Relaxed structures from a DFT study of Ir(EtCp)(cod) adsorbed on Al/Ir-terminated IrAl(110)

They can include metastable forms and reference structures, such as a clean host or a free molecule. Learned potentials proposed many of the starting structures, and made any amorphous part.

A slab (Al56C15H21Ir57), relaxed in rev-vdW-DF2 with the first 56 atoms held:
149
Lattice="14.7277 0 0 -4.9092 12.1497 0 0 0 27.5" pbc="T T F"
Al 3.682 0 6
Al 11.046 0 6
Ir 1.227 0.868 6
Ir 8.591 0.868 6
Al 6.137 1.736 6
Al 13.5 1.736 6
Ir 3.682 2.603 6
Ir 11.046 2.603 6
Al 1.227 3.471 6
Al 8.591 3.471 6
Ir -1.227 4.339 6
Ir 6.137 4.339 6
Al 3.682 5.207 6
Al 11.046 5.207 6
Ir 1.227 6.075 6
Ir 8.591 6.075 6
Al -1.227 6.943 6
Al 6.137 6.943 6
Ir 3.682 7.811 6
Ir 11.046 7.811 6
Al 1.227 8.678 6
Al 8.591 8.678 6
Ir -1.227 9.546 6
Ir 6.137 9.546 6
Al -3.682 10.414 6
Al 3.682 10.414 6
Ir 1.227 11.282 6
Ir 8.591 11.282 6
Al 0 0 8.126
Al 7.364 0 8.126
Ir 4.909 0.868 8.126
Ir 12.273 0.868 8.126
Al 2.455 1.736 8.126
Al 9.819 1.736 8.126
Ir 0 2.603 8.126
Ir 7.364 2.603 8.126
Al 4.909 3.471 8.126
Al 12.273 3.471 8.126
Ir 2.455 4.339 8.126
Ir 9.819 4.339 8.126
Al 0 5.207 8.126
Al 7.364 5.207 8.126
Ir -2.455 6.075 8.126
Ir 4.909 6.075 8.126
Al 2.455 6.943 8.126
Al 9.819 6.943 8.126
Ir 0 7.811 8.126
Ir 7.364 7.811 8.126
Al -2.455 8.678 8.126
Al 4.909 8.678 8.126
Ir 2.455 9.546 8.126
Ir 9.819 9.546 8.126
Al 0 10.414 8.126
Al 7.364 10.414 8.126
Ir -2.455 11.282 8.126
Ir 4.909 11.282 8.126
Ir 1.232 0.864 10.2
Ir 8.591 0.867 10.195
Ir 3.683 2.605 10.194
Ir 11.045 2.603 10.196
Ir -1.227 4.339 10.199
Ir 6.136 4.34 10.195
Ir 1.228 6.076 10.197
Ir 8.592 6.074 10.196
Ir 3.683 7.812 10.195
Ir 11.044 7.811 10.197
Ir 6.138 9.547 10.195
Ir -1.232 9.555 10.201
Ir 1.228 11.282 10.194
Ir 8.591 11.28 10.195
Al 3.686 0.003 10.277
Al 11.043 0 10.267
Al 6.139 1.738 10.265
Al 13.497 1.737 10.27
Al 1.228 3.475 10.267
Al 8.59 3.47 10.27
Al 3.684 5.21 10.268
Al 11.045 5.205 10.27
Al -1.226 6.942 10.27
Al 6.137 6.943 10.269
Al 1.23 8.679 10.268
Al 8.587 8.674 10.269
Al -3.683 10.413 10.272
Al 3.684 10.415 10.269
Ir 4.928 0.878 12.277
Ir 12.263 0.864 12.276
Ir 0.004 2.606 12.276
Ir 7.361 2.602 12.276
Ir 2.458 4.347 12.274
Ir 9.816 4.335 12.275
Ir 4.912 6.078 12.275
Ir 12.271 6.071 12.277
Ir 0.003 7.817 12.275
Ir 7.36 7.806 12.279
Ir 2.462 9.546 12.275
Ir 9.807 9.537 12.278
Ir -2.46 11.289 12.299
Ir 4.91 11.283 12.276
Al 14.707 0.001 12.446
Al 7.372 0.001 12.515
Al 9.811 1.734 12.511
Al 2.475 1.752 12.465
Al 4.916 3.48 12.512
Al 12.27 3.466 12.504
Al 0.002 5.215 12.502
Al 7.362 5.204 12.512
Al 2.458 6.947 12.508
Al 9.808 6.929 12.502
Al -2.451 8.664 12.46
Al 4.913 8.679 12.511
Al 0.02 10.422 12.476
Al 7.352 10.407 12.506
H -2.696 11.517 14.571
H 10.323 9.833 14.798
H 0.446 2.235 14.908
H -0.452 11.138 15.102
H 13.592 0.166 15.297
H -2.838 7.75 15.361
C -2.553 10.779 15.413
H 2.544 3.454 15.469
H -0.816 9.488 15.604
C -3.593 9.788 15.555
H 2.773 1.704 15.766
C -1.09 10.542 15.78
C 0.717 2.389 15.972
C 2.225 2.603 16.093
C -3.361 8.393 16.1
C 13.998 0.221 16.307
H 0.188 3.312 16.275
H 10.378 7.93 16.259
C 0.174 1.247 16.776
Ir -3.842 11.265 17.033
H 2.523 2.815 17.131
C -0.803 10.97 17.229
H -0.457 12.016 17.228
H -1.51 8.353 17.258
C -2.594 8.444 17.43
H 7.98 10.727 17.397
C 8.699 11.542 17.418
H 0.02 10.372 17.666
H -2.873 7.585 18.057
C -2.043 10.899 18.1
C 0.394 0.996 18.159
C -2.891 9.74 18.183
C 9.43 12.004 18.557
H 1.054 1.565 18.81
H -1.985 11.525 18.999
H -3.425 9.6 19.13
H 9.381 11.59 19.561

A slab (Al56C15H21Ir57), relaxed in rev-vdW-DF2 with the first 56 atoms held:
149
Lattice="14.7277 0 0 -4.9092 12.1497 0 0 0 27.5" pbc="T T F"
Al 3.682 0 6
Al 11.046 0 6
Ir 1.227 0.868 6
Ir 8.591 0.868 6
Al 6.137 1.736 6
Al 13.5 1.736 6
Ir 3.682 2.603 6
Ir 11.046 2.603 6
Al 1.227 3.471 6
Al 8.591 3.471 6
Ir -1.227 4.339 6
Ir 6.137 4.339 6
Al 3.682 5.207 6
Al 11.046 5.207 6
Ir 1.227 6.075 6
Ir 8.591 6.075 6
Al -1.227 6.943 6
Al 6.137 6.943 6
Ir 3.682 7.811 6
Ir 11.046 7.811 6
Al 1.227 8.678 6
Al 8.591 8.678 6
Ir -1.227 9.546 6
Ir 6.137 9.546 6
Al -3.682 10.414 6
Al 3.682 10.414 6
Ir 1.227 11.282 6
Ir 8.591 11.282 6
Al 0 0 8.126
Al 7.364 0 8.126
Ir 4.909 0.868 8.126
Ir 12.273 0.868 8.126
Al 2.455 1.736 8.126
Al 9.819 1.736 8.126
Ir 0 2.603 8.126
Ir 7.364 2.603 8.126
Al 4.909 3.471 8.126
Al 12.273 3.471 8.126
Ir 2.455 4.339 8.126
Ir 9.819 4.339 8.126
Al 0 5.207 8.126
Al 7.364 5.207 8.126
Ir -2.455 6.075 8.126
Ir 4.909 6.075 8.126
Al 2.455 6.943 8.126
Al 9.819 6.943 8.126
Ir 0 7.811 8.126
Ir 7.364 7.811 8.126
Al -2.455 8.678 8.126
Al 4.909 8.678 8.126
Ir 2.455 9.546 8.126
Ir 9.819 9.546 8.126
Al 0 10.414 8.126
Al 7.364 10.414 8.126
Ir -2.455 11.282 8.126
Ir 4.909 11.282 8.126
Ir 1.227 0.872 10.195
Ir 8.589 0.867 10.193
Ir 3.682 2.605 10.194
Ir 11.031 2.626 10.209
Ir -1.229 4.343 10.193
Ir 6.137 4.336 10.196
Ir 8.609 6.05 10.215
Ir 1.226 6.074 10.194
Ir 3.683 7.806 10.195
Ir 11.047 7.811 10.196
Ir -1.229 9.549 10.194
Ir 6.136 9.546 10.197
Ir 1.228 11.279 10.193
Ir 8.592 11.281 10.198
Al 3.681 0.001 10.268
Al 6.125 1.728 10.261
Al 13.503 1.735 10.267
Al 1.229 3.473 10.267
Al 8.585 3.469 10.29
Al 3.68 5.206 10.267
Al 11.051 5.213 10.296
Al 6.136 6.943 10.269
Al -1.22 6.95 10.261
Al 1.227 8.676 10.269
Al 8.591 8.679 10.268
Al -3.68 10.418 10.27
Al 3.68 10.408 10.269
Al 6.138 12.146 10.266
Ir 4.902 0.861 12.279
Ir 12.27 0.873 12.271
Ir 0.009 2.606 12.276
Ir 7.326 2.577 12.269
Ir 2.454 4.339 12.274
Ir -2.417 6.103 12.275
Ir 4.896 6.075 12.276
Ir 0.001 7.815 12.278
Ir 7.365 7.811 12.273
Ir 2.451 9.537 12.276
Ir 9.818 9.558 12.276
Ir -2.451 11.29 12.275
Ir 4.906 11.273 12.277
Al 9.81 1.706 12.414
Al 12.304 3.474 12.432
Ir 9.81 4.34 12.383
Al 7.324 5.21 12.444
Al 9.834 6.977 12.448
Al 0.002 0.008 12.505
Al 2.46 1.739 12.513
Al 4.888 3.464 12.512
Al 0.02 5.214 12.511
Al 2.445 6.94 12.511
Al -2.444 8.701 12.513
Al 4.907 8.673 12.508
Al -0.001 10.412 12.516
Al 7.363 10.415 12.504
Al 2.436 12.123 12.488
C 9.862 4.162 14.756
H 9.399 5.155 14.814
H 8.047 2.845 15.083
H 5.123 12.082 15.13
C 9.124 2.975 15.195
H 12.045 4.648 15.157
C 11.225 3.937 15.26
H 7.611 0.523 15.386
C 10.033 1.975 15.661
C 11.339 2.576 15.685
C 9.708 0.551 15.994
H 12.258 2.069 15.972
C 8.23 0.282 16.264
H 3.16 11.368 16.49
H 10.331 0.229 16.846
H 7.851 0.876 17.109
Ir 10.038 3.786 17.1
H 10.969 6.274 17.487
H 7.421 3.609 17.798
H 12.477 4.487 18.047
C 10.589 5.527 18.196
H 7.592 5.969 18.174
C 8.314 3.975 18.322
C 11.487 4.458 18.517
H 8.907 1.93 18.698
C 9.184 2.974 18.877
C 8.16 5.369 18.902
H 9.424 7.131 19.033
C 9.522 6.042 19.158
H 12.087 2.786 19.681
C 11.435 3.665 19.805
H 7.549 5.344 19.825
C 10.007 3.197 20.142
H 9.851 5.886 20.196
H 11.865 4.254 20.638
H 10.054 2.258 20.714
H 9.499 3.924 20.793

A slab (Al56C15H21Ir57), relaxed in rev-vdW-DF2 with the first 56 atoms held:
149
Lattice="14.7277 0 0 -4.9092 12.1497 0 0 0 27.5" pbc="T T F"
Al 3.682 0 6
Al 11.046 0 6
Ir 1.227 0.868 6
Ir 8.591 0.868 6
Al 6.137 1.736 6
Al 13.5 1.736 6
Ir 3.682 2.603 6
Ir 11.046 2.603 6
Al 1.227 3.471 6
Al 8.591 3.471 6
Ir -1.227 4.339 6
Ir 6.137 4.339 6
Al 3.682 5.207 6
Al 11.046 5.207 6
Ir 1.227 6.075 6
Ir 8.591 6.075 6
Al -1.227 6.943 6
Al 6.137 6.943 6
Ir 3.682 7.811 6
Ir 11.046 7.811 6
Al 1.227 8.678 6
Al 8.591 8.678 6
Ir -1.227 9.546 6
Ir 6.137 9.546 6
Al -3.682 10.414 6
Al 3.682 10.414 6
Ir 1.227 11.282 6
Ir 8.591 11.282 6
Al 0 0 8.126
Al 7.364 0 8.126
Ir 4.909 0.868 8.126
Ir 12.273 0.868 8.126
Al 2.455 1.736 8.126
Al 9.819 1.736 8.126
Ir 0 2.603 8.126
Ir 7.364 2.603 8.126
Al 4.909 3.471 8.126
Al 12.273 3.471 8.126
Ir 2.455 4.339 8.126
Ir 9.819 4.339 8.126
Al 0 5.207 8.126
Al 7.364 5.207 8.126
Ir -2.455 6.075 8.126
Ir 4.909 6.075 8.126
Al 2.455 6.943 8.126
Al 9.819 6.943 8.126
Ir 0 7.811 8.126
Ir 7.364 7.811 8.126
Al -2.455 8.678 8.126
Al 4.909 8.678 8.126
Ir 2.455 9.546 8.126
Ir 9.819 9.546 8.126
Al 0 10.414 8.126
Al 7.364 10.414 8.126
Ir -2.455 11.282 8.126
Ir 4.909 11.282 8.126
Ir 1.207 0.893 10.212
Ir 8.593 0.869 10.194
Ir 3.682 2.607 10.194
Ir 11.045 2.6 10.195
Ir -1.204 4.307 10.218
Ir 6.136 4.339 10.194
Ir 1.23 6.079 10.192
Ir 8.591 6.072 10.195
Ir 3.68 7.814 10.194
Ir 11.044 7.812 10.199
Ir -1.226 9.545 10.196
Ir 6.137 9.544 10.194
Ir 1.226 11.288 10.196
Ir 8.589 11.282 10.197
Al 6.139 1.737 10.268
Al 13.493 1.727 10.292
Al 1.237 3.477 10.289
Al 8.589 3.47 10.266
Al 3.692 5.216 10.258
Al 11.047 5.208 10.269
Al -1.229 6.944 10.269
Al 6.136 6.942 10.269
Al 1.229 8.685 10.269
Al 8.589 8.675 10.271
Al -3.681 10.415 10.266
Al 3.681 10.416 10.269
Al -1.228 12.148 10.268
Al 6.129 12.142 10.261
Ir 12.237 0.84 12.275
Ir 4.917 0.869 12.278
Ir 7.365 2.605 12.274
Ir 9.801 4.341 12.275
Ir 2.495 4.369 12.269
Ir -2.453 6.074 12.277
Ir 4.908 6.08 12.277
Ir 0.002 7.831 12.279
Ir 7.357 7.803 12.275
Ir 9.82 9.541 12.277
Ir 2.455 9.556 12.276
Ir -2.461 11.287 12.27
Ir 4.907 11.279 12.278
Al 2.484 1.731 12.431
Ir -0.006 2.612 12.398
Al 12.222 3.467 12.433
Al 0.024 5.263 12.417
Al 7.37 0.004 12.512
Al 9.798 1.73 12.515
Al 4.932 3.478 12.509
Al 7.352 5.206 12.513
Al 9.812 6.94 12.504
Al 2.467 6.969 12.516
Al -2.453 8.684 12.504
Al 4.905 8.679 12.513
Al -0.002 10.425 12.511
Al 7.352 10.391 12.509
Al 9.81 12.123 12.457
H -0.289 3.371 14.158
C 0.185 2.381 14.616
H 2.29 3.112 15.034
H -2.215 5.904 14.982
H 13.002 1.354 15.265
C 1.419 2.554 15.382
C 14.028 1.632 15.506
H -0.448 7.286 15.513
H 1.232 5.678 15.679
H 3.808 0.658 15.955
H 11.9 3.865 16.049
C -2.033 5.919 16.078
C -0.677 6.593 16.343
C 0.45 5.568 16.444
Ir -0.175 3.543 16.519
H 11.859 6.503 16.509
C 1.355 1.765 16.578
C 12.65 4.483 16.562
C 0.045 1.213 16.651
H -2.081 11.598 16.805
C 3.398 0.38 16.937
H -0.706 7.209 17.256
H 14.396 0.587 17.458
C 2.502 1.498 17.498
H 4.24 0.178 17.615
H 3.097 2.417 17.624
C 0.873 4.974 17.686
H 1.935 4.705 17.754
C 13.008 4.085 17.897
H 12.519 3.184 18.283
H 2.122 1.221 18.494
H -1.779 6.071 18.741
C -1.307 5.101 18.958
C 0.223 5.245 19.027
H 0.515 6.242 19.408
H 0.623 4.511 19.744
H -1.696 4.787 19.938

A slab (Al56C15H21Ir57), relaxed in rev-vdW-DF2 with the first 56 atoms held:
149
Lattice="14.7277 0 0 -4.9092 12.1497 0 0 0 27.5" pbc="T T F"
Al 3.682 0 6
Al 11.046 0 6
Ir 1.227 0.868 6
Ir 8.591 0.868 6
Al 6.137 1.736 6
Al 13.5 1.736 6
Ir 3.682 2.603 6
Ir 11.046 2.603 6
Al 1.227 3.471 6
Al 8.591 3.471 6
Ir -1.227 4.339 6
Ir 6.137 4.339 6
Al 3.682 5.207 6
Al 11.046 5.207 6
Ir 1.227 6.075 6
Ir 8.591 6.075 6
Al -1.227 6.943 6
Al 6.137 6.943 6
Ir 3.682 7.811 6
Ir 11.046 7.811 6
Al 1.227 8.678 6
Al 8.591 8.678 6
Ir -1.227 9.546 6
Ir 6.137 9.546 6
Al -3.682 10.414 6
Al 3.682 10.414 6
Ir 1.227 11.282 6
Ir 8.591 11.282 6
Al 0 0 8.126
Al 7.364 0 8.126
Ir 4.909 0.868 8.126
Ir 12.273 0.868 8.126
Al 2.455 1.736 8.126
Al 9.819 1.736 8.126
Ir 0 2.603 8.126
Ir 7.364 2.603 8.126
Al 4.909 3.471 8.126
Al 12.273 3.471 8.126
Ir 2.455 4.339 8.126
Ir 9.819 4.339 8.126
Al 0 5.207 8.126
Al 7.364 5.207 8.126
Ir -2.455 6.075 8.126
Ir 4.909 6.075 8.126
Al 2.455 6.943 8.126
Al 9.819 6.943 8.126
Ir 0 7.811 8.126
Ir 7.364 7.811 8.126
Al -2.455 8.678 8.126
Al 4.909 8.678 8.126
Ir 2.455 9.546 8.126
Ir 9.819 9.546 8.126
Al 0 10.414 8.126
Al 7.364 10.414 8.126
Ir -2.455 11.282 8.126
Ir 4.909 11.282 8.126
Ir 1.212 0.889 10.208
Ir 8.592 0.869 10.194
Ir 3.682 2.607 10.193
Ir 11.046 2.601 10.195
Ir -1.209 4.313 10.216
Ir 6.136 4.338 10.194
Ir 1.228 6.075 10.196
Ir 8.592 6.071 10.195
Ir 3.68 7.814 10.194
Ir 11.045 7.81 10.197
Ir -1.227 9.545 10.198
Ir 6.138 9.544 10.194
Ir 1.226 11.286 10.196
Ir 8.589 11.281 10.193
Al 6.14 1.737 10.267
Al 13.494 1.732 10.292
Al 1.231 3.477 10.292
Al 8.589 3.47 10.267
Al 3.691 5.216 10.261
Al 11.046 5.206 10.269
Al -1.228 6.942 10.269
Al 6.136 6.941 10.268
Al 1.229 8.682 10.27
Al 8.589 8.673 10.269
Al -3.682 10.409 10.265
Al 3.682 10.415 10.269
Al -1.224 12.148 10.267
Al 6.126 12.142 10.26
Ir 12.235 0.839 12.27
Ir 4.919 0.873 12.278
Ir 7.364 2.603 12.275
Ir 9.805 4.338 12.275
Ir 2.492 4.369 12.272
Ir -2.455 6.074 12.273
Ir 4.912 6.082 12.278
Ir 0 7.822 12.277
Ir 7.36 7.802 12.275
Ir 9.816 9.537 12.275
Ir 2.457 9.554 12.275
Ir -2.462 11.285 12.27
Ir 4.906 11.277 12.278
Al 2.484 1.738 12.412
Ir -0.004 2.61 12.381
Al 9.808 12.118 12.424
Al 7.371 0.003 12.513
Al 9.799 1.729 12.515
Al 4.933 3.483 12.505
Al 12.234 3.468 12.45
Al 0.013 5.242 12.451
Al 7.355 5.205 12.512
Al 9.815 6.937 12.506
Al 2.466 6.966 12.514
Al -2.456 8.678 12.504
Al 4.908 8.679 12.514
Al 0.001 10.421 12.501
Al 7.35 10.389 12.505
C 0.14 2.429 14.758
H -0.537 3.29 14.836
H 4.003 0.867 15.021
H 13.436 0.692 15.064
C -0.285 1.091 15.189
C 1.528 2.523 15.229
H 2.144 3.42 15.16
C 0.873 0.345 15.578
C 2.003 1.226 15.614
H -4.022 11.435 15.823
C 3.418 0.882 15.965
H -1.652 10.862 16.031
H 3.849 1.703 16.563
C -1.328 11.693 16.677
H -0.273 11.52 16.93
Ir 0.393 2.003 17.078
H 12.482 1.982 17.625
H -1.918 11.658 17.606
H 1.505 4.378 17.742
H 8.766 12.095 18.079
C 13.36 2.074 18.276
C 0.888 3.662 18.3
H -0.733 5.035 18.269
C 14.072 0.858 18.54
H 2.621 2.397 18.54
C 1.559 2.493 18.796
C -0.329 4.281 18.963
H 12.318 3.712 19.205
C 13.308 3.237 19.263
H -4.14 11.843 19.601
C 0.182 0.609 19.776
H -0.038 4.829 19.879
C 1.142 1.776 20.076
H 13.4 2.856 20.292
H 14.261 0.397 20.647
H 2.038 1.393 20.585
H 0.68 2.494 20.77
